Relaxed surfaces of ZnMg4O5 (Immm)

Miller indices refer to the conventional cell with roughly a = 3.0 Å, b = 14.9 Å, c = 4.2 Å. A slab's termination, or an adsorbate's site, needn't be the most stable one. Unless it was free, the lattice is the bulk crystal's, which may come from another functional.

A (150) slab (16 Mg, 20 O and 4 Zn atoms), relaxed in r2SCAN:
40
Lattice="4.2156 0 0 -2.1078 10.5472 0 0 0 20.7006" pbc="T T F"
O 0 4.221 7.125
O 0 0.001 7.164
Mg 2.108 0.013 7.213
Mg 0 2.109 7.203
O 2.108 2.12 7.172
Mg 2.108 4.234 7.208
Zn 0 6.337 7.213
O 2.108 6.329 7.185
Mg 2.108 8.431 7.21
O 0 8.451 7.171
O 2.108 0.004 9.296
O 0 2.09 9.273
Mg 2.108 2.116 9.294
Zn 0 4.223 9.279
O 2.108 4.222 9.301
Mg 2.108 6.33 9.298
O 0 6.357 9.334
Mg 0 8.446 9.292
O 2.108 8.438 9.296
Mg 2.108 10.543 9.283
Mg 2.108 0.003 11.403
Zn 0 2.11 11.422
O 2.108 2.111 11.4
O 0 4.243 11.428
Mg 2.108 4.217 11.407
Mg 0 6.337 11.418
O 2.108 6.329 11.405
O 0 8.443 11.405
Mg 2.108 8.435 11.408
O 2.108 10.523 11.367
O 2.108 0.004 13.516
Mg 2.108 2.099 13.493
Mg 0 4.224 13.497
O 2.108 4.213 13.529
O 0 6.332 13.536
Mg 2.108 6.32 13.487
Mg 0 8.449 13.491
O 2.108 8.429 13.53
Zn 2.108 10.543 13.488
O 0 2.112 13.575

A (150) slab with H added as an adsorbate (1 H, 32 Mg, 40 O and 8 Zn atoms), relaxed in r2SCAN with the first 40 atoms held:
81
Lattice="8.4312 0 0 -2.1078 10.5472 0 0 0 20.7006" pbc="T T F"
O 0 0.001 5.914
O 4.216 0.001 5.914
O 2.108 2.12 5.922
O 6.323 2.12 5.922
O 0 4.221 5.875
O 4.216 4.221 5.875
O 2.108 6.329 5.935
O 6.323 6.329 5.935
O 0 8.451 5.921
O 4.216 8.451 5.921
Mg 2.108 0.013 5.963
Mg 6.323 0.013 5.963
Mg 0 2.109 5.953
Mg 4.216 2.109 5.953
Mg 2.108 4.234 5.958
Mg 6.323 4.234 5.958
Zn 0 6.337 5.963
Zn 4.216 6.337 5.963
Mg 2.108 8.431 5.96
Mg 6.323 8.431 5.96
O 2.108 0.004 8.046
O 6.323 0.004 8.046
O 0 2.09 8.023
Mg 2.108 2.116 8.044
O 4.216 2.09 8.023
Mg 6.323 2.116 8.044
Zn 0 4.223 8.029
Zn 4.216 4.223 8.029
Mg 2.108 6.33 8.048
Mg 6.323 6.33 8.048
Mg 0 8.446 8.042
O 2.108 8.438 8.046
Mg 4.216 8.446 8.042
O 6.323 8.438 8.046
Mg -2.108 10.543 8.033
Mg 2.108 10.543 8.033
O 2.108 4.222 8.051
O 6.323 4.222 8.051
O 0 6.357 8.084
O 4.216 6.357 8.084
Zn 0 2.099 10.056
O 6.327 6.321 10.146
O 2.108 10.541 10.127
O 6.323 10.538 10.131
Mg 2.103 0.003 10.174
Mg 6.328 0.003 10.173
O 2.055 2.114 10.189
Zn 4.215 2.106 10.179
O 6.377 2.114 10.189
O 0.001 4.211 10.219
Mg 2.106 4.221 10.172
O 4.215 4.232 10.172
Mg 6.325 4.22 10.171
Mg 0.002 6.344 10.168
O 2.104 6.328 10.15
Mg 4.214 6.337 10.163
O -0.001 8.447 10.158
Mg 2.108 8.443 10.159
O 4.217 8.446 10.156
Mg 6.323 8.424 10.153
Mg 2.119 6.33 12.241
Mg 6.311 6.319 12.24
O 2.066 0.021 12.276
O 6.366 0.022 12.275
Mg 2.174 2.114 12.29
O 4.216 2.136 12.311
Mg 6.258 2.115 12.29
O 2.111 4.228 12.277
Mg 4.214 4.25 12.26
O 6.32 4.229 12.277
Mg 0.002 4.323 12.298
O 4.21 6.333 12.273
O 0.006 6.35 12.284
Mg 0.009 8.438 12.259
O 2.11 8.422 12.271
Mg 4.206 8.436 12.255
O 6.321 8.369 12.263
Zn 6.322 10.401 12.298
Zn 2.109 10.527 12.301
O 0 2.279 12.78
H 0 2.068 13.733

A (150) slab with H added as an adsorbate (1 H, 32 Mg, 40 O and 8 Zn atoms, net moment 1 μB), relaxed in r2SCAN with the first 40 atoms held:
81
Lattice="8.4312 0 0 -2.1078 10.5472 0 0 0 20.7006" pbc="T T F"
O 0 0.001 5.914
O 4.216 0.001 5.914
O 2.108 2.12 5.922
O 6.323 2.12 5.922
O 0 4.221 5.875
O 4.216 4.221 5.875
O 2.108 6.329 5.935
O 6.323 6.329 5.935
O 0 8.451 5.921
O 4.216 8.451 5.921
Mg 2.108 0.013 5.963
Mg 6.323 0.013 5.963
Mg 0 2.109 5.953
Mg 4.216 2.109 5.953
Mg 2.108 4.234 5.958
Mg 6.323 4.234 5.958
Zn 0 6.337 5.963
Zn 4.216 6.337 5.963
Mg 2.108 8.431 5.96
Mg 6.323 8.431 5.96
O 2.108 0.004 8.046
O 6.323 0.004 8.046
O 0 2.09 8.023
Mg 2.108 2.116 8.044
O 4.216 2.09 8.023
Mg 6.323 2.116 8.044
Zn 0 4.223 8.029
Zn 4.216 4.223 8.029
Mg 2.108 6.33 8.048
Mg 6.323 6.33 8.048
Mg 0 8.446 8.042
O 2.108 8.438 8.046
Mg 4.216 8.446 8.042
O 6.323 8.438 8.046
Mg -2.108 10.543 8.033
Mg 2.108 10.543 8.033
O 2.108 4.222 8.051
O 6.323 4.222 8.051
O 0 6.357 8.084
O 4.216 6.357 8.084
O 2.11 2.113 10.145
O 6.322 2.112 10.145
O 2.108 10.52 10.109
Mg 2.108 0.003 10.154
Mg 6.323 0.003 10.154
Zn 0 2.111 10.167
Zn 4.216 2.11 10.168
O 0 4.245 10.173
Mg 2.109 4.219 10.154
O 4.216 4.245 10.174
Mg 6.322 4.218 10.154
Mg 0 6.337 10.165
O 2.108 6.329 10.152
Mg 4.216 6.337 10.166
O 6.323 6.327 10.15
O 0 8.441 10.15
Mg 2.108 8.433 10.155
O 4.216 8.441 10.15
Mg 6.323 8.431 10.162
O 6.324 10.525 10.164
O 2.14 0.004 12.248
O 6.293 0.004 12.249
Mg 2.112 2.105 12.236
Mg 6.32 2.105 12.236
Mg 0.001 4.234 12.245
Mg 4.214 4.225 12.244
Mg 2.109 6.317 12.235
Mg 6.322 6.314 12.233
Mg 0.006 8.442 12.237
Mg 4.211 8.441 12.237
Zn 2.109 10.545 12.235
O 0 2.133 12.295
O 4.216 2.121 12.317
O 2.108 4.215 12.276
O 6.323 4.215 12.276
O 0 6.33 12.282
O 4.215 6.329 12.282
O 2.108 8.422 12.275
O 6.324 8.407 12.261
Zn 6.324 10.539 12.311
H 0 0.007 13.997

A (150) slab (32 Mg, 40 O and 8 Zn atoms), relaxed in r2SCAN with the first 40 atoms held:
80
Lattice="8.4312 0 0 -2.1078 10.5472 0 0 0 20.7006" pbc="T T F"
O 0 0.001 5.914
O 4.216 0.001 5.914
O 2.108 2.12 5.922
O 6.323 2.12 5.922
O 0 4.221 5.875
O 4.216 4.221 5.875
O 2.108 6.329 5.935
O 6.323 6.329 5.935
O 0 8.451 5.921
O 4.216 8.451 5.921
Mg 2.108 0.013 5.963
Mg 6.323 0.013 5.963
Mg 0 2.109 5.953
Mg 4.216 2.109 5.953
Mg 2.108 4.234 5.958
Mg 6.323 4.234 5.958
Zn 0 6.337 5.963
Zn 4.216 6.337 5.963
Mg 2.108 8.431 5.96
Mg 6.323 8.431 5.96
O 2.108 0.004 8.046
O 6.323 0.004 8.046
O 0 2.09 8.023
Mg 2.108 2.116 8.044
O 4.216 2.09 8.023
Mg 6.323 2.116 8.044
Zn 0 4.223 8.029
Zn 4.216 4.223 8.029
Mg 2.108 6.33 8.048
Mg 6.323 6.33 8.048
Mg 0 8.446 8.042
O 2.108 8.438 8.046
Mg 4.216 8.446 8.042
O 6.323 8.438 8.046
Mg -2.108 10.543 8.033
Mg 2.108 10.543 8.033
O 2.108 4.222 8.051
O 6.323 4.222 8.051
O 0 6.357 8.084
O 4.216 6.357 8.084
O 2.107 2.113 10.149
O 6.324 2.113 10.149
O 2.108 10.527 10.116
O 6.323 10.525 10.114
Mg 2.108 0.004 10.153
Mg 6.324 0.004 10.152
Zn 0 2.11 10.172
Zn 4.215 2.111 10.173
O 0 4.244 10.177
Mg 2.107 4.22 10.157
O 4.216 4.243 10.177
Mg 6.324 4.22 10.157
Mg 0 6.339 10.169
O 2.108 6.331 10.154
Mg 4.216 6.339 10.168
O 6.323 6.332 10.154
O 0 8.445 10.154
Mg 2.108 8.437 10.157
O 4.215 8.446 10.154
Mg 6.323 8.437 10.159
Zn 0 0.002 12.238
Zn 4.215 -0.001 12.24
Mg 2.106 2.102 12.24
Mg 6.326 2.102 12.24
Mg 0 4.225 12.247
Mg 4.216 4.228 12.247
Mg 2.108 6.324 12.237
Mg 6.323 6.324 12.237
Mg -0.001 8.452 12.241
Mg 4.217 8.453 12.241
O 2.106 0.006 12.266
O 6.326 0.006 12.266
O 0 2.117 12.325
O 4.216 2.113 12.324
O 2.11 4.217 12.279
O 6.322 4.218 12.28
O 0 6.334 12.286
O 4.215 6.337 12.285
O 2.108 8.435 12.279
O 6.324 8.433 12.278

A (150) slab (32 Mg, 40 O and 8 Zn atoms), relaxed in HSE06+D4 with the first 40 atoms held:
80
Lattice="8.4312 0 0 -2.1078 10.5472 0 0 0 20.7006" pbc="T T F"
O 0 0.001 5.914
O 4.216 0.001 5.914
O 2.108 2.12 5.922
O 6.323 2.12 5.922
O 0 4.221 5.875
O 4.216 4.221 5.875
O 2.108 6.329 5.935
O 6.323 6.329 5.935
O 0 8.451 5.921
O 4.216 8.451 5.921
Mg 2.108 0.013 5.963
Mg 6.323 0.013 5.963
Mg 0 2.109 5.953
Mg 4.216 2.109 5.953
Mg 2.108 4.234 5.958
Mg 6.323 4.234 5.958
Zn 0 6.337 5.963
Zn 4.216 6.337 5.963
Mg 2.108 8.431 5.96
Mg 6.323 8.431 5.96
O 2.108 0.004 8.046
O 6.323 0.004 8.046
O 0 2.09 8.023
Mg 2.108 2.116 8.044
O 4.216 2.09 8.023
Mg 6.323 2.116 8.044
Zn 0 4.223 8.029
Zn 4.216 4.223 8.029
Mg 2.108 6.33 8.048
Mg 6.323 6.33 8.048
Mg 0 8.446 8.042
O 2.108 8.438 8.046
Mg 4.216 8.446 8.042
O 6.323 8.438 8.046
Mg -2.108 10.543 8.033
Mg 2.108 10.543 8.033
O 2.108 4.222 8.051
O 6.323 4.222 8.051
O 0 6.357 8.084
O 4.216 6.357 8.084
Mg 2.108 0.001 10.134
Mg 6.323 0.001 10.134
O 2.108 2.112 10.13
O 6.323 2.112 10.13
Mg 2.108 4.22 10.139
Mg 6.323 4.22 10.139
Mg 0 6.338 10.15
O 2.108 6.329 10.134
Mg 4.216 6.338 10.15
O 6.323 6.329 10.134
O 0 8.442 10.135
Mg 2.108 8.433 10.139
O 4.216 8.442 10.135
Mg 6.323 8.433 10.139
O 2.108 10.519 10.099
O 6.323 10.519 10.099
Zn 0 2.109 10.153
Zn 4.216 2.109 10.153
O 0 4.247 10.157
O 4.216 4.247 10.157
O 2.108 0.004 12.233
O 6.323 0.004 12.233
Mg 2.108 2.103 12.202
Mg 6.323 2.103 12.202
Mg 0 4.226 12.207
O 2.108 4.214 12.243
Mg 4.216 4.226 12.207
O 6.323 4.214 12.243
Mg 2.108 6.319 12.197
Mg 6.323 6.319 12.197
Mg 0 8.445 12.2
O 2.108 8.424 12.245
Mg 4.216 8.445 12.2
O 6.323 8.424 12.245
Zn 2.108 10.541 12.206
Zn 6.323 10.541 12.206
O 0 2.117 12.288
O 4.216 2.117 12.288
O 0 6.331 12.251
O 4.216 6.331 12.251

A (150) slab with H added as an adsorbate (1 H, 32 Mg, 40 O and 8 Zn atoms), relaxed in HSE06+D4 with the first 40 atoms held:
81
Lattice="8.4312 0 0 -2.1078 10.5472 0 0 0 20.7006" pbc="T T F"
O 0 0.001 5.914
O 4.216 0.001 5.914
O 2.108 2.12 5.922
O 6.323 2.12 5.922
O 0 4.221 5.875
O 4.216 4.221 5.875
O 2.108 6.329 5.935
O 6.323 6.329 5.935
O 0 8.451 5.921
O 4.216 8.451 5.921
Mg 2.108 0.013 5.963
Mg 6.323 0.013 5.963
Mg 0 2.109 5.953
Mg 4.216 2.109 5.953
Mg 2.108 4.234 5.958
Mg 6.323 4.234 5.958
Zn 0 6.337 5.963
Zn 4.216 6.337 5.963
Mg 2.108 8.431 5.96
Mg 6.323 8.431 5.96
O 2.108 0.004 8.046
O 6.323 0.004 8.046
O 0 2.09 8.023
Mg 2.108 2.116 8.044
O 4.216 2.09 8.023
Mg 6.323 2.116 8.044
Zn 0 4.223 8.029
Zn 4.216 4.223 8.029
Mg 2.108 6.33 8.048
Mg 6.323 6.33 8.048
Mg 0 8.446 8.042
O 2.108 8.438 8.046
Mg 4.216 8.446 8.042
O 6.323 8.438 8.046
Mg -2.108 10.543 8.033
Mg 2.108 10.543 8.033
O 2.108 4.222 8.051
O 6.323 4.222 8.051
O 0 6.357 8.084
O 4.216 6.357 8.084
Zn 0 2.1 10.041
Mg 6.326 4.223 10.15
Mg 0.002 6.345 10.145
O 2.103 6.329 10.129
Mg 4.214 6.338 10.141
O 6.328 6.322 10.125
O -0.001 8.448 10.137
Mg 2.108 8.442 10.136
O 4.217 8.446 10.136
Mg 6.323 8.422 10.129
O 2.108 10.539 10.107
O 6.323 10.538 10.114
Mg 2.103 0.002 10.152
Mg 6.328 0.003 10.151
O 2.054 2.115 10.169
Zn 4.215 2.107 10.157
O 6.377 2.116 10.168
O 0.001 4.213 10.196
Mg 2.106 4.224 10.151
O 4.215 4.235 10.152
O 2.066 0.02 12.241
O 6.365 0.022 12.24
O 2.113 4.231 12.239
O 6.318 4.234 12.239
Mg 4.213 4.255 12.22
O 0.007 6.35 12.245
Mg 2.12 6.33 12.2
O 4.209 6.335 12.235
Mg 6.31 6.32 12.199
Mg 0.011 8.433 12.215
O 2.11 8.419 12.233
Mg 4.205 8.432 12.212
O 6.321 8.367 12.226
Mg 2.179 2.117 12.251
O 4.216 2.14 12.275
Mg 6.253 2.119 12.251
Mg 0.003 4.328 12.256
Zn 6.323 10.394 12.259
Zn 2.109 10.525 12.261
O 0 2.282 12.727
H 0 2.097 13.68
